Relaxed structures: R-3m NaErS2(10-14) on I-42m Ag2ZnSnS4(001)

2 cells of NaErS2(10-14) on 2 of Ag2ZnSnS4(001), with [1-210] along [110]; the film is strained by −1.5% and −3.1% in the plane and +1.4% along its normal. The learned potential PET-MAD placed the film on the substrate, for up to three pairs of terminations. DFT then relaxed up to 6 Å on each side of the interface, with the rest of the substrate held and the rest of the film rigid, and the same atoms of each slab alone.

The interface (16 Ag, 14 Er, 14 Na, 60 S, 8 Sn and 8 Zn atoms), relaxed in r2SCAN+rVV10:
120
Lattice="5.4507 5.4507 0 -5.4507 5.4507 0 0 0 56" pbc="T T F"
Ag -2.735 5.455 7.111
Ag 2.716 5.455 7.111
S 1.13 1.625 7.523
S -1.142 3.839 7.518
S 1.13 7.076 7.523
S -1.142 9.29 7.518
Zn -2.727 2.728 8.91
Zn 2.724 2.728 8.91
Sn -0.003 0.004 8.968
Sn -0.003 5.455 8.968
S -4.029 4.066 10.357
S 1.421 4.066 10.357
S -1.426 6.847 10.358
S 4.025 6.847 10.358
Ag 0 2.725 11.999
Ag -2.725 5.451 11.999
Ag 2.725 5.451 11.999
Ag 0 8.176 11.999
S 1.328 1.328 13.638
S -1.328 4.122 13.638
S 4.122 4.122 13.638
S 1.328 6.779 13.638
Zn 0 0 15.037
Sn -2.725 2.725 15.037
Sn 2.725 2.725 15.037
Zn 0 5.451 15.037
S -1.328 1.328 16.436
S -4.122 4.122 16.436
S 1.328 4.122 16.436
S -1.328 6.779 16.436
Ag 0 2.725 18.075
Ag -2.725 5.451 18.075
Ag 2.725 5.451 18.075
Ag 0 8.176 18.075
S 1.397 1.397 19.714
S -1.397 4.054 19.714
S 4.054 4.054 19.714
S 1.397 6.848 19.714
Sn 0 0 21.113
Zn -2.725 2.725 21.113
Zn 2.725 2.725 21.113
Sn 0 5.451 21.113
S -1.397 1.397 22.512
S -4.054 4.054 22.512
S 1.397 4.054 22.512
S -1.397 6.848 22.512
Ag 0 2.725 24.151
Ag -2.725 5.451 24.151
Ag 2.725 5.451 24.151
Ag 0 8.176 24.151
S 1.292 1.301 25.774
S -1.31 4.114 25.816
S 1.32 6.807 25.803
S -1.325 9.538 25.787
Sn -2.7 2.704 27.224
Sn 2.677 2.708 27.169
Zn 0.029 5.445 27.215
Zn 5.429 5.455 27.209
S -3.884 4.32 28.624
S 1.492 4.26 28.585
S 3.938 6.58 28.613
S -1.439 6.669 28.602
Ag -0.591 8.873 29.342
Ag 0.329 2.369 29.597
Er -4.02 4.096 31.63
S -4.002 6.745 31.572
Er -1.353 6.791 31.617
S -1.243 9.455 31.645
S -1.341 4.104 31.685
Na 1.489 4.133 31.697
Na 4.058 6.718 31.72
S 1.323 6.872 31.695
S -4.007 4.058 34.321
S -1.308 6.764 34.314
Na 1.37 1.383 34.438
Er -1.336 4.093 34.42
Er 1.364 6.836 34.421
Na -1.33 9.538 34.494
S -1.407 1.419 34.558
S 1.337 4.159 34.557
S -1.367 4.103 37.154
S 1.358 6.828 37.154
Er -1.398 1.434 37.263
Na -4.122 4.16 37.263
Er 1.327 4.159 37.263
Na -1.397 6.885 37.263
S 1.3 1.492 37.372
S 4.025 4.218 37.372
S -1.41 1.421 39.983
S 1.315 4.146 39.983
Er 1.284 1.477 40.092
Na -1.44 4.203 40.092
Er 4.01 4.202 40.092
Na 1.286 6.928 40.092
S -4.194 4.261 40.201
S -1.469 6.986 40.201
S 1.272 1.464 42.812
S 3.997 4.189 42.812
Na -1.483 1.52 42.921
Er -4.21 4.245 42.921
Na 1.243 4.246 42.921
Er -1.484 6.97 42.921
S -1.512 4.303 43.03
S 1.214 7.029 43.03
S -4.203 4.251 45.681
S -1.478 6.976 45.681
Na 1.227 1.544 45.809
S -1.537 1.582 45.825
Er -1.525 4.294 45.798
S 1.189 4.307 45.825
Na 3.952 4.269 45.809
Er 1.2 7.02 45.798
Er -1.459 1.501 48.483
S -1.453 4.222 48.539
Er 1.266 4.226 48.483
S 1.272 6.948 48.539
Na -4.265 4.31 48.644
Na -1.54 7.035 48.644
S 1.15 1.617 48.823
S 3.875 4.343 48.823

The strained slab of R-3m NaErS2(10-14) alone (14 Er, 14 Na and 28 S atoms), relaxed in r2SCAN+rVV10:
56
Lattice="5.4507 5.4507 0 -5.4507 5.4507 0 0 0 30.72" pbc="T T F"
S -3.952 6.705 6.701
S -1.227 9.43 6.701
Na -1.285 1.312 6.823
Na 1.441 4.037 6.821
Er -4.087 4.114 7.042
S -1.387 4.139 6.965
Er -1.361 6.839 7.042
S 1.339 6.864 6.965
S -4.011 4.038 9.652
Er -1.314 4.065 9.685
Na -4.068 6.822 9.657
S -1.286 6.763 9.652
Er 1.412 6.791 9.685
Na -1.343 9.547 9.659
S -1.378 1.405 9.804
S 1.347 4.131 9.804
S -1.333 4.067 12.418
S 1.393 6.792 12.418
Er -1.363 1.397 12.528
Na -4.087 4.123 12.527
Er 1.362 4.123 12.528
Na -1.362 6.849 12.527
S 1.334 1.456 12.636
S 4.06 4.181 12.636
S -1.376 1.384 15.247
S 1.35 4.11 15.247
Er 1.319 1.44 15.357
Na -1.405 4.166 15.356
Er 4.044 4.166 15.357
Na 1.32 6.892 15.356
S -4.159 4.224 15.465
S -1.434 6.949 15.465
S 1.307 1.427 18.076
S 4.032 4.153 18.076
Na -1.448 1.484 18.185
Er -4.175 4.209 18.186
Na 1.278 4.209 18.185
Er -1.449 6.934 18.186
S -1.477 4.267 18.294
S 1.248 6.992 18.294
S -4.169 4.214 20.945
S -1.443 6.939 20.945
S -1.502 1.546 21.09
Na 1.262 1.507 21.073
Na 3.987 4.233 21.073
Er -1.49 4.258 21.063
S 1.223 4.271 21.09
Er 1.235 6.983 21.063
Er -1.424 1.464 23.747
Er 1.301 4.19 23.747
S -1.418 4.186 23.804
S 1.307 6.911 23.804
Na -4.23 4.273 23.909
Na -1.505 6.998 23.909
S 1.185 1.581 24.087
S 3.91 4.306 24.087
